Relaxed structures from a DFT study of S in place of N at the 180° domain wall on (10-10) in wurtzite AlN

They can include metastable forms and reference structures, such as a clean host or a free molecule. Learned potentials proposed many of the starting structures, and made any amorphous part.

The defect with the wall at one place (Al108N107S, charge +1), relaxed in r2SCAN+rVV10:
216
Lattice="9.9454 0 0 0 9.3111 0 -0.0006 1.5534 24.2525" pbc="T T T"
N 2.711 2.241 0.943
N 7.683 2.242 0.944
N 2.711 5.345 0.946
N 7.681 5.345 0.948
N 2.711 8.449 0.943
N 7.683 8.448 0.945
Al 4.631 2.241 0.952
Al 9.602 2.242 0.955
Al 4.631 5.345 0.955
Al 9.601 5.345 0.961
Al 4.631 8.449 0.952
Al 9.602 8.448 0.955
N 0.242 0.69 1.813
Al 2.129 0.69 1.804
N 5.215 0.69 1.813
Al 7.101 0.69 1.805
N 0.242 3.792 1.815
Al 2.129 3.793 1.805
N 5.214 3.792 1.814
Al 7.1 3.792 1.807
N 0.242 6.898 1.816
Al 2.129 6.897 1.805
N 5.214 6.898 1.814
Al 7.1 6.897 1.807
N 2.722 0.69 3.6
Al 4.617 0.69 3.607
N 7.694 0.69 3.601
Al 9.589 0.69 3.606
N 2.722 3.793 3.601
Al 4.617 3.793 3.608
N 7.694 3.793 3.602
Al 9.589 3.792 3.607
N 2.721 6.897 3.601
Al 4.617 6.897 3.608
N 7.694 6.897 3.603
Al 9.589 6.898 3.608
N 0.235 2.241 4.493
Al 2.131 2.241 4.484
N 5.208 2.241 4.494
Al 7.103 2.241 4.485
N 0.235 5.344 4.491
Al 2.13 5.345 4.482
N 5.208 5.345 4.493
Al 7.103 5.345 4.484
Al 2.13 8.45 4.482
N 5.208 8.45 4.493
Al 7.103 8.45 4.484
N 0.235 8.45 4.491
N 2.729 2.242 6.281
Al 4.615 2.242 6.287
N 7.7 2.242 6.282
Al 9.587 2.242 6.284
N 2.729 5.344 6.278
Al 4.615 5.345 6.285
N 7.7 5.345 6.281
Al 9.587 5.344 6.282
N 2.729 8.451 6.278
Al 4.615 8.451 6.285
N 7.7 8.451 6.281
Al 9.587 8.451 6.282
N 0.225 0.691 7.147
Al 2.145 0.691 7.138
Al 7.116 0.691 7.141
N 0.225 3.793 7.147
Al 2.145 3.794 7.138
Al 7.116 3.793 7.141
N 0.228 6.898 7.135
Al 2.147 6.898 7.132
N 5.195 6.898 7.148
Al 7.114 6.898 7.137
N 5.196 0.69 7.153
N 5.196 3.794 7.152
Al 0.321 0.693 9.014
N 2.24 0.691 9.023
Al 5.295 0.692 9.022
N 7.213 0.693 9.026
Al 0.321 3.794 9.014
N 2.24 3.796 9.023
Al 5.295 3.795 9.021
N 7.213 3.794 9.026
Al 0.321 6.899 8.996
N 2.24 6.899 9.016
Al 5.294 6.899 9.016
N 7.21 6.899 9.02
Al 2.825 2.244 9.872
N 4.713 2.244 9.897
Al 7.798 2.244 9.878
N 9.685 2.244 9.893
N 4.712 5.349 9.893
Al 7.792 5.349 9.871
Al 2.827 5.35 9.868
N 9.68 5.354 9.87
Al 2.827 8.448 9.868
N 4.712 8.449 9.894
Al 7.792 8.449 9.871
N 9.68 8.444 9.87
Al 0.34 5.371 11.634
Al 0.34 8.429 11.634
Al 0.341 2.244 11.672
N 2.233 2.244 11.684
Al 5.323 2.244 11.676
N 7.219 2.244 11.692
N 2.232 5.353 11.678
Al 5.317 5.356 11.674
N 7.21 5.352 11.68
N 2.232 8.447 11.678
Al 5.317 8.444 11.674
N 7.21 8.447 11.68
Al 2.844 3.799 12.54
N 9.696 3.825 12.541
Al 2.844 10.001 12.541
N 9.695 9.975 12.541
N 4.723 3.799 12.561
Al 7.785 3.804 12.572
Al 2.826 6.9 12.572
N 4.724 6.9 12.587
Al 7.794 6.9 12.572
N 9.699 6.9 12.576
N 4.723 10.001 12.561
Al 7.785 9.996 12.572
Al 0.449 4.023 14.235
Al 0.449 9.777 14.235
N 2.294 3.819 14.363
Al 5.257 3.836 14.353
N 7.146 3.829 14.357
Al 0.335 6.9 14.371
N 2.232 6.9 14.375
Al 5.322 6.9 14.374
N 7.216 6.9 14.374
N 2.294 9.982 14.363
Al 5.256 9.965 14.353
N 7.146 9.971 14.357
Al 2.834 2.245 15.281
N 4.758 2.245 15.282
Al 7.395 2.244 15.28
S 9.649 2.245 15.292
Al 7.788 5.35 15.274
Al 2.847 5.373 15.293
N 4.726 5.366 15.29
N 9.696 5.376 15.278
Al 2.847 8.428 15.293
N 4.726 8.435 15.29
N 9.696 8.425 15.278
Al 7.787 8.451 15.274
N 2.294 2.245 17.105
Al 5.258 2.244 17.129
N 7.148 2.244 17.115
N 2.237 5.349 17.073
N 7.224 5.345 17.071
Al 0.341 5.351 17.087
Al 5.324 5.355 17.084
Al 0.341 8.449 17.087
Al 5.324 8.445 17.083
N 2.237 8.451 17.073
N 7.224 8.456 17.071
Al 0.451 2.244 17.371
Al 2.848 3.825 18.001
N 4.726 3.816 17.989
Al 7.789 3.796 17.99
N 9.698 3.818 18.028
Al 2.828 6.9 17.983
N 4.727 6.9 17.974
Al 7.805 6.9 17.979
N 9.7 6.9 17.976
Al 2.847 9.975 18.001
N 4.726 9.984 17.989
Al 7.789 10.004 17.99
N 9.697 9.982 18.028
Al 0.336 3.82 19.83
N 2.233 3.799 19.776
Al 5.315 3.801 19.79
N 7.211 3.798 19.775
Al 0.338 6.9 19.782
N 2.237 6.9 19.767
Al 5.311 6.9 19.777
N 7.21 6.9 19.763
Al 0.336 9.979 19.83
N 2.233 10 19.776
Al 5.315 9.998 19.79
N 7.211 10.001 19.775
Al 2.829 2.244 20.67
N 4.723 2.244 20.662
Al 7.799 2.244 20.672
N 9.697 2.244 20.674
Al 2.83 5.353 20.673
N 4.723 5.351 20.668
Al 7.796 5.353 20.672
N 9.69 5.363 20.685
Al 2.83 8.446 20.673
N 4.723 8.448 20.668
Al 7.796 8.446 20.672
N 9.69 8.436 20.685
Al 0.34 2.244 22.482
N 2.227 2.243 22.453
Al 5.311 2.244 22.471
N 7.198 2.243 22.454
N 2.226 5.349 22.455
Al 5.312 5.349 22.473
N 7.198 5.349 22.455
Al 0.339 5.353 22.485
Al 0.339 8.445 22.485
N 2.226 8.449 22.455
Al 5.312 8.449 22.473
N 7.198 8.449 22.455
Al 2.81 3.796 23.325
N 4.728 3.795 23.323
Al 7.781 3.796 23.325
N 9.701 3.796 23.327
Al 2.811 6.899 23.328
N 4.728 6.899 23.327
Al 7.781 6.899 23.33
N 9.7 6.899 23.338
Al 2.81 10.002 23.325
N 4.728 10.003 23.323
Al 7.781 10.002 23.326
N 9.701 10.002 23.327

The defect with the wall at one place (Al108N107S, charge +1), relaxed in r2SCAN+rVV10:
216
Lattice="9.9454 0 0 0 9.3111 0 -0.0006 1.5534 24.2525" pbc="T T T"
N 2.73 2.242 0.928
Al 4.646 2.242 0.925
N 7.7 2.242 0.924
Al 9.619 2.242 0.905
N 2.726 5.347 0.934
Al 4.645 5.346 0.93
N 7.699 5.345 0.932
Al 9.618 5.347 0.922
N 2.726 8.448 0.934
Al 4.645 8.449 0.93
N 7.699 8.45 0.931
Al 9.618 8.448 0.922
N 0.259 0.697 1.779
Al 2.147 0.692 1.779
N 5.227 0.692 1.802
Al 7.112 0.693 1.776
N 0.259 3.787 1.779
Al 2.147 3.792 1.779
N 5.227 3.792 1.802
Al 7.112 3.791 1.776
N 0.254 6.897 1.802
Al 2.141 6.897 1.786
N 5.226 6.897 1.806
Al 7.114 6.897 1.78
Al 9.599 0.713 3.542
Al 9.599 3.771 3.543
N 2.729 0.695 3.588
Al 4.621 0.698 3.583
N 7.706 0.695 3.586
N 2.729 3.79 3.588
Al 4.621 3.786 3.583
N 7.706 3.789 3.586
N 2.72 6.898 3.6
Al 4.615 6.898 3.584
N 7.706 6.898 3.592
Al 9.598 6.898 3.58
N 0.243 5.317 4.45
Al 7.095 5.343 4.449
N 0.243 8.478 4.449
Al 7.095 8.453 4.449
N 0.239 2.242 4.485
Al 2.144 2.242 4.48
N 5.214 2.242 4.496
Al 7.112 2.242 4.481
Al 2.154 5.338 4.481
N 5.215 5.343 4.47
Al 2.154 8.457 4.481
N 5.215 8.452 4.47
Al 9.489 5.12 6.144
Al 9.489 8.676 6.144
N 2.721 2.242 6.282
Al 4.615 2.242 6.282
N 7.706 2.242 6.283
Al 9.603 2.242 6.279
N 2.792 5.313 6.266
Al 4.681 5.306 6.261
N 7.644 5.324 6.271
N 2.792 8.482 6.266
Al 4.681 8.489 6.261
N 7.644 8.471 6.271
N 0.242 0.718 7.186
Al 2.151 0.691 7.183
N 5.213 0.708 7.199
Al 7.091 0.715 7.202
N 0.242 3.767 7.186
Al 2.151 3.793 7.183
N 5.213 3.776 7.199
Al 7.091 3.77 7.202
S 0.291 6.898 7.201
Al 2.545 6.898 7.189
N 5.179 6.898 7.19
Al 7.104 6.898 7.19
N 2.715 0.687 8.979
Al 4.615 0.697 8.992
N 7.702 0.691 8.982
Al 9.597 0.694 8.995
N 2.715 3.798 8.979
Al 4.615 3.788 8.992
N 7.702 3.793 8.982
Al 9.597 3.791 8.995
N 2.791 6.898 9.024
Al 4.681 6.898 9.038
N 7.644 6.898 9.014
Al 9.488 6.898 9.28
N 0.238 2.242 9.885
Al 2.134 2.242 9.888
N 5.211 2.242 9.883
Al 7.11 2.242 9.892
N 0.241 5.324 9.937
Al 2.149 5.346 9.899
N 5.213 5.326 9.897
Al 7.091 5.317 9.909
Al 2.15 8.45 9.899
N 0.241 8.472 9.937
N 5.213 8.47 9.897
Al 7.091 8.479 9.909
N 2.729 2.243 11.671
Al 4.628 2.243 11.686
N 7.702 2.243 11.675
Al 9.602 2.243 11.691
N 2.728 5.344 11.684
Al 4.624 5.341 11.698
N 7.706 5.343 11.684
Al 9.603 5.322 11.739
N 2.728 8.452 11.684
Al 4.624 8.455 11.698
N 7.706 8.454 11.684
Al 9.603 8.474 11.739
N 0.249 3.779 12.594
Al 2.143 3.789 12.581
N 5.217 3.791 12.576
Al 7.109 3.789 12.582
N 0.243 6.898 12.582
Al 2.141 6.898 12.58
N 5.217 6.898 12.57
Al 7.11 6.898 12.579
N 0.249 10.017 12.594
Al 2.143 10.007 12.58
N 5.216 10.005 12.576
Al 7.109 10.007 12.582
N 2.742 3.793 14.364
Al 4.628 3.793 14.382
N 7.714 3.793 14.364
Al 9.601 3.788 14.394
N 2.741 6.898 14.363
Al 4.628 6.898 14.379
N 7.713 6.898 14.362
Al 9.6 6.898 14.39
N 2.742 10.004 14.364
Al 4.628 10.004 14.382
N 7.714 10.004 14.364
Al 9.601 10.008 14.394
N 0.24 2.243 15.246
Al 2.159 2.243 15.238
N 5.212 2.243 15.236
Al 7.129 2.243 15.237
N 0.239 5.345 15.236
Al 2.159 5.346 15.234
N 5.212 5.346 15.232
Al 7.13 5.346 15.233
N 5.212 8.45 15.231
N 0.239 8.451 15.236
Al 2.159 8.451 15.234
Al 7.13 8.45 15.233
Al 0.34 2.243 17.122
N 2.259 2.243 17.109
Al 5.31 2.243 17.116
N 7.23 2.243 17.107
Al 0.339 5.346 17.116
N 2.258 5.346 17.105
Al 5.31 5.346 17.113
N 7.23 5.346 17.104
Al 5.31 8.45 17.113
Al 0.339 8.45 17.116
N 2.258 8.45 17.105
N 7.23 8.45 17.104
Al 2.841 3.795 17.968
N 4.727 3.795 17.976
Al 7.812 3.795 17.967
N 9.699 3.795 17.977
Al 2.84 6.898 17.966
N 4.726 6.898 17.974
Al 7.812 6.899 17.965
N 9.699 6.899 17.974
Al 2.841 10.001 17.968
N 4.727 10.001 17.975
Al 7.812 10.001 17.966
N 9.699 10.001 17.977
Al 0.351 3.795 19.769
N 2.247 3.795 19.764
Al 5.324 3.795 19.769
N 7.219 3.795 19.762
Al 0.351 6.899 19.767
N 2.247 6.899 19.762
Al 5.324 6.899 19.768
N 7.219 6.899 19.761
Al 0.351 10.001 19.769
N 2.247 10.001 19.763
Al 5.324 10.001 19.769
N 7.219 10.001 19.762
Al 2.838 2.242 20.645
Al 7.81 2.242 20.644
Al 2.838 5.348 20.646
Al 7.81 5.348 20.644
Al 2.838 8.45 20.646
Al 7.81 8.45 20.645
N 4.732 2.242 20.654
N 9.705 2.242 20.652
N 4.732 5.347 20.654
N 9.705 5.348 20.652
N 4.733 8.45 20.655
N 9.705 8.45 20.654
Al 0.353 2.241 22.443
N 2.24 2.242 22.442
Al 5.325 2.242 22.447
N 7.211 2.241 22.439
Al 0.353 5.349 22.443
N 2.24 5.348 22.442
Al 5.325 5.348 22.447
N 7.211 5.349 22.439
Al 0.353 8.45 22.446
N 2.24 8.45 22.443
Al 5.325 8.45 22.449
N 7.211 8.45 22.442
Al 2.825 3.795 23.298
N 4.745 3.795 23.309
Al 7.792 3.795 23.293
N 9.712 3.795 23.296
Al 2.824 6.899 23.302
N 4.743 6.899 23.314
Al 7.795 6.899 23.299
N 9.715 6.899 23.308
Al 2.824 10.002 23.302
N 4.743 10.002 23.314
Al 7.795 10.002 23.299
N 9.715 10.001 23.308

The defect with the wall at one place (Al108N107S, charge +1), relaxed in r2SCAN+rVV10:
216
Lattice="9.9454 0 0 0 9.3111 0 -0.0006 1.5534 24.2525" pbc="T T T"
N 2.715 2.242 0.939
Al 4.634 2.242 0.943
N 7.686 2.242 0.94
Al 9.605 2.242 0.943
N 2.715 5.347 0.94
Al 4.634 5.347 0.944
N 7.686 5.347 0.94
Al 9.606 5.347 0.944
N 2.715 8.451 0.938
Al 4.634 8.45 0.943
N 7.687 8.451 0.938
Al 9.606 8.451 0.942
N 0.245 0.691 1.807
Al 2.132 0.691 1.795
N 5.218 0.691 1.809
Al 7.104 0.691 1.796
N 0.245 3.794 1.805
Al 2.132 3.794 1.794
N 5.218 3.794 1.808
Al 7.104 3.794 1.795
N 0.246 6.9 1.805
Al 2.132 6.899 1.794
N 5.218 6.899 1.808
Al 7.104 6.899 1.795
N 2.725 0.691 3.595
Al 4.62 0.691 3.599
N 7.697 0.691 3.596
Al 9.592 0.691 3.595
N 2.725 3.793 3.595
Al 4.62 3.794 3.597
N 7.697 3.794 3.595
Al 9.592 3.793 3.592
N 2.725 6.9 3.595
Al 4.62 6.899 3.597
N 7.697 6.9 3.595
Al 9.592 6.901 3.592
N 0.238 2.242 4.484
Al 2.134 2.242 4.474
N 5.21 2.243 4.49
Al 7.105 2.243 4.476
N 0.239 5.347 4.474
Al 2.134 5.347 4.469
N 5.21 5.347 4.485
Al 7.104 5.347 4.471
N 0.238 8.451 4.484
Al 2.134 8.451 4.474
N 5.21 8.45 4.49
Al 7.105 8.45 4.476
N 2.732 2.241 6.277
Al 4.62 2.242 6.28
N 7.703 2.244 6.277
Al 9.588 2.242 6.27
N 2.734 5.347 6.269
Al 4.619 5.347 6.274
N 7.701 5.347 6.271
Al 9.586 5.347 6.254
N 7.703 8.45 6.277
N 2.732 8.453 6.277
Al 4.62 8.452 6.28
Al 9.588 8.451 6.271
N 0.222 0.691 7.145
Al 2.141 0.691 7.131
Al 7.125 0.691 7.135
N 0.23 3.801 7.12
Al 2.151 3.797 7.123
N 5.197 3.797 7.146
Al 7.117 3.797 7.131
N 0.23 6.892 7.12
Al 2.151 6.896 7.123
N 5.197 6.897 7.146
Al 7.117 6.897 7.131
N 5.205 0.691 7.15
Al 0.316 0.692 9.011
N 2.232 0.692 9.023
Al 5.308 0.692 9.015
N 7.227 0.692 9.027
Al 0.312 3.818 8.971
N 2.233 3.8 9.014
Al 5.299 3.804 9.012
N 7.215 3.8 9.018
Al 0.312 6.876 8.971
N 2.232 6.894 9.014
Al 5.299 6.891 9.012
N 7.215 6.894 9.018
Al 2.842 2.247 9.844
Al 2.842 8.447 9.844
N 4.712 2.246 9.875
Al 7.784 2.252 9.881
N 9.681 2.272 9.857
Al 2.823 5.347 9.878
N 4.711 5.347 9.902
Al 7.792 5.347 9.881
N 9.685 5.347 9.893
N 4.712 8.448 9.875
Al 7.784 8.443 9.881
N 9.681 8.422 9.857
Al 0.449 2.469 11.55
Al 0.449 8.225 11.55
N 2.292 2.266 11.674
Al 5.253 2.283 11.67
N 7.14 2.276 11.67
Al 0.333 5.347 11.688
N 2.227 5.347 11.687
Al 5.32 5.347 11.691
N 7.211 5.347 11.687
N 2.292 8.429 11.674
Al 5.253 8.412 11.67
N 7.14 8.419 11.67
Al 2.842 3.82 12.604
N 4.721 3.813 12.603
Al 7.782 3.796 12.585
N 9.692 3.822 12.589
Al 2.842 6.875 12.604
N 4.721 6.882 12.603
Al 7.782 6.899 12.585
N 9.692 6.873 12.589
Al 2.829 10.003 12.591
N 4.754 10.003 12.594
Al 7.39 10.003 12.591
S 9.644 10.003 12.604
Al 0.339 3.799 14.399
N 2.234 3.796 14.385
Al 5.321 3.802 14.396
N 7.221 3.792 14.383
Al 0.339 6.897 14.399
N 2.234 6.899 14.385
Al 5.322 6.893 14.396
N 7.221 6.903 14.383
N 2.292 10.003 14.417
Al 5.255 10.003 14.441
N 7.145 10.003 14.427
Al 0.449 10.003 14.682
Al 7.787 2.244 15.302
Al 2.845 2.273 15.313
N 4.723 2.264 15.301
N 9.695 2.265 15.34
Al 2.826 5.348 15.296
N 4.725 5.348 15.287
Al 7.802 5.348 15.291
N 9.698 5.348 15.288
Al 2.845 8.422 15.313
N 4.723 8.431 15.301
N 9.695 8.43 15.34
Al 7.787 8.451 15.302
N 2.232 2.248 17.088
Al 5.315 2.249 17.1
N 7.21 2.246 17.087
Al 0.336 2.268 17.14
Al 0.338 5.348 17.093
N 2.236 5.348 17.079
Al 5.311 5.348 17.088
N 7.209 5.348 17.075
Al 0.336 8.427 17.14
N 2.232 8.448 17.088
Al 5.315 8.446 17.1
N 7.21 8.449 17.087
Al 2.827 3.801 17.99
N 4.722 3.799 17.979
Al 7.793 3.801 17.988
N 9.689 3.812 17.997
Al 2.827 6.894 17.99
N 4.722 6.896 17.979
Al 7.793 6.894 17.988
N 9.689 6.884 17.997
Al 2.826 10.003 17.987
N 4.722 10.003 17.974
Al 7.796 10.003 17.988
N 9.696 10.003 17.986
Al 0.335 3.802 19.791
N 2.233 3.798 19.771
Al 5.308 3.798 19.779
N 7.205 3.798 19.77
Al 0.335 6.893 19.791
N 2.233 6.898 19.771
Al 5.308 6.898 19.779
N 7.205 6.898 19.77
Al 0.337 10.003 19.787
N 2.234 10.003 19.769
Al 5.308 10.003 19.777
N 7.206 10.003 19.769
Al 2.826 2.245 20.663
N 4.72 2.244 20.66
Al 7.798 2.245 20.663
N 9.692 2.245 20.664
Al 2.827 5.348 20.667
N 4.72 5.348 20.664
Al 7.797 5.348 20.667
N 9.691 5.348 20.675
Al 2.826 8.451 20.663
N 4.72 8.451 20.66
Al 7.798 8.451 20.663
N 9.692 8.45 20.665
N 2.226 2.244 22.449
N 7.198 2.244 22.449
N 2.226 8.452 22.45
N 7.198 8.451 22.449
Al 0.339 2.244 22.465
Al 5.312 2.244 22.462
Al 0.34 5.348 22.471
N 2.226 5.348 22.452
Al 5.312 5.348 22.465
N 7.198 5.348 22.452
Al 0.339 8.451 22.465
Al 5.312 8.452 22.462
Al 2.811 3.795 23.317
N 4.73 3.795 23.319
Al 7.782 3.795 23.317
N 9.701 3.795 23.321
Al 2.811 6.9 23.317
N 4.729 6.9 23.319
Al 7.783 6.9 23.317
N 9.702 6.901 23.322
Al 2.811 10.004 23.316
N 4.73 10.004 23.318
Al 7.782 10.004 23.316
N 9.701 10.004 23.318

The defect with the wall at one place (Al108N107S, charge +1), relaxed in r2SCAN+rVV10:
216
Lattice="9.9454 0 0 0 9.3111 0 -0.0006 1.5534 24.2525" pbc="T T T"
N 2.714 2.242 0.938
Al 4.633 2.242 0.942
N 7.686 2.242 0.941
Al 9.605 2.242 0.944
N 2.714 5.347 0.937
Al 4.633 5.347 0.941
N 7.686 5.346 0.941
Al 9.605 5.347 0.944
N 2.714 8.451 0.937
Al 4.633 8.45 0.941
N 7.686 8.45 0.94
Al 9.605 8.451 0.942
N 0.246 0.69 1.807
Al 2.132 0.691 1.795
N 5.218 0.691 1.807
Al 7.105 0.691 1.798
N 0.246 3.794 1.805
Al 2.132 3.794 1.793
N 5.218 3.794 1.805
Al 7.104 3.794 1.797
N 0.246 6.899 1.805
Al 2.132 6.899 1.793
N 5.218 6.899 1.805
Al 7.104 6.899 1.797
N 2.728 0.691 3.593
Al 4.622 0.691 3.595
N 7.699 0.691 3.597
Al 9.594 0.691 3.595
N 2.728 3.794 3.59
Al 4.622 3.794 3.593
N 7.699 3.794 3.597
Al 9.593 3.793 3.592
N 2.728 6.899 3.59
Al 4.622 6.899 3.593
N 7.699 6.9 3.596
Al 9.593 6.9 3.592
N 0.242 2.243 4.485
Al 2.14 2.244 4.474
N 5.215 2.243 4.485
Al 7.112 2.242 4.482
N 0.242 5.347 4.476
Al 2.139 5.347 4.47
N 5.215 5.347 4.481
Al 7.111 5.347 4.478
Al 2.14 8.449 4.474
N 5.215 8.45 4.486
N 0.242 8.451 4.485
Al 7.112 8.451 4.482
N 2.73 2.245 6.273
Al 4.629 2.244 6.269
N 7.703 2.243 6.283
Al 9.599 2.244 6.269
N 2.732 5.347 6.265
Al 4.628 5.347 6.264
N 7.701 5.347 6.278
Al 9.597 5.347 6.254
N 2.73 8.449 6.274
Al 4.629 8.45 6.269
N 7.703 8.45 6.283
Al 9.599 8.45 6.269
Al 2.131 0.691 7.138
Al 2.138 3.801 7.144
Al 2.138 6.893 7.144
N 0.238 0.691 7.172
N 5.225 0.691 7.163
Al 7.119 0.691 7.165
N 0.242 3.802 7.155
N 5.218 3.798 7.166
Al 7.109 3.796 7.158
N 0.243 6.891 7.155
N 5.218 6.896 7.166
Al 7.11 6.898 7.158
N 2.747 0.692 8.93
Al 4.627 0.692 8.938
N 2.743 3.812 8.942
Al 4.625 3.811 8.948
Al 9.592 3.809 8.931
N 2.743 6.882 8.942
Al 4.625 6.884 8.949
Al 9.592 6.886 8.931
N 7.709 0.692 8.986
Al 9.604 0.692 8.966
N 7.705 3.792 8.967
N 7.705 6.903 8.967
Al 2.211 2.245 9.776
N 5.169 2.247 9.82
Al 7.093 2.248 9.827
N 0.279 2.27 9.782
N 0.226 5.347 9.838
Al 2.151 5.347 9.819
N 5.207 5.347 9.843
Al 7.126 5.347 9.832
N 0.279 8.424 9.782
Al 2.211 8.449 9.776
N 5.169 8.448 9.82
Al 7.093 8.446 9.827
Al 0.438 2.475 11.591
Al 0.438 8.22 11.591
N 2.306 2.267 11.685
Al 5.221 2.282 11.69
N 7.133 2.278 11.711
Al 0.313 5.348 11.714
N 2.23 5.348 11.711
Al 5.308 5.348 11.718
N 7.222 5.348 11.717
N 2.306 8.428 11.684
Al 5.221 8.413 11.69
N 7.133 8.417 11.711
Al 2.842 3.822 12.599
N 4.71 3.817 12.608
Al 7.778 3.795 12.586
N 9.678 3.825 12.6
Al 2.842 6.873 12.599
N 4.71 6.878 12.608
Al 7.778 6.9 12.586
N 9.678 6.871 12.6
Al 2.828 10.003 12.584
N 4.737 10.003 12.599
Al 7.384 10.003 12.6
S 9.626 10.003 12.595
Al 0.335 3.8 14.409
N 2.228 3.796 14.384
Al 5.319 3.802 14.402
N 7.215 3.793 14.388
Al 0.335 6.896 14.409
N 2.228 6.899 14.384
Al 5.319 6.893 14.402
N 7.215 6.903 14.388
N 2.283 10.003 14.413
Al 5.249 10.003 14.446
N 7.137 10.003 14.435
Al 0.443 10.003 14.681
Al 7.779 2.245 15.305
Al 2.837 2.273 15.311
N 4.716 2.264 15.302
N 9.689 2.264 15.339
Al 2.82 5.348 15.294
N 4.719 5.348 15.289
Al 7.795 5.348 15.294
N 9.692 5.348 15.293
Al 2.837 8.423 15.311
N 4.716 8.431 15.302
N 9.689 8.432 15.339
Al 7.779 8.45 15.305
N 2.227 2.247 17.087
Al 5.31 2.249 17.102
N 7.205 2.246 17.09
Al 0.331 2.267 17.142
Al 0.333 5.348 17.097
N 2.231 5.348 17.079
Al 5.306 5.348 17.09
N 7.203 5.348 17.078
Al 0.331 8.428 17.142
N 2.227 8.448 17.087
Al 5.31 8.446 17.102
N 7.205 8.449 17.09
Al 2.822 3.801 17.99
N 4.717 3.799 17.98
Al 7.788 3.801 17.99
N 9.685 3.811 17.998
Al 2.822 6.895 17.99
N 4.717 6.896 17.98
Al 7.788 6.894 17.99
N 9.685 6.885 17.998
Al 2.821 10.003 17.987
N 4.717 10.003 17.974
Al 7.79 10.003 17.99
N 9.691 10.003 17.987
Al 0.331 3.802 19.792
N 2.229 3.797 19.771
Al 5.304 3.797 19.78
N 7.201 3.797 19.772
Al 0.331 6.894 19.792
N 2.229 6.898 19.771
Al 5.304 6.898 19.78
N 7.201 6.898 19.772
Al 0.333 10.003 19.788
N 2.23 10.003 19.769
Al 5.304 10.003 19.777
N 7.202 10.003 19.771
Al 2.823 2.244 20.663
N 4.716 2.244 20.66
Al 7.794 2.245 20.664
N 9.689 2.245 20.665
Al 2.823 5.348 20.666
N 4.716 5.348 20.664
Al 7.793 5.348 20.668
N 9.687 5.348 20.675
Al 2.823 8.451 20.663
N 4.716 8.451 20.66
Al 7.794 8.45 20.664
N 9.689 8.45 20.665
N 2.223 2.244 22.448
N 2.223 8.451 22.449
Al 0.337 2.244 22.465
Al 5.309 2.244 22.461
N 7.196 2.244 22.45
Al 0.337 5.348 22.471
N 2.223 5.348 22.452
Al 5.309 5.348 22.464
N 7.195 5.348 22.453
Al 0.337 8.451 22.466
Al 5.309 8.451 22.462
N 7.196 8.451 22.451
Al 2.809 3.795 23.316
N 4.727 3.795 23.318
Al 7.78 3.795 23.319
N 9.699 3.795 23.321
Al 2.809 6.9 23.316
N 4.727 6.9 23.318
Al 7.78 6.9 23.319
N 9.699 6.901 23.322
Al 2.809 10.004 23.315
N 4.727 10.003 23.317
Al 7.78 10.004 23.317
N 9.699 10.004 23.319
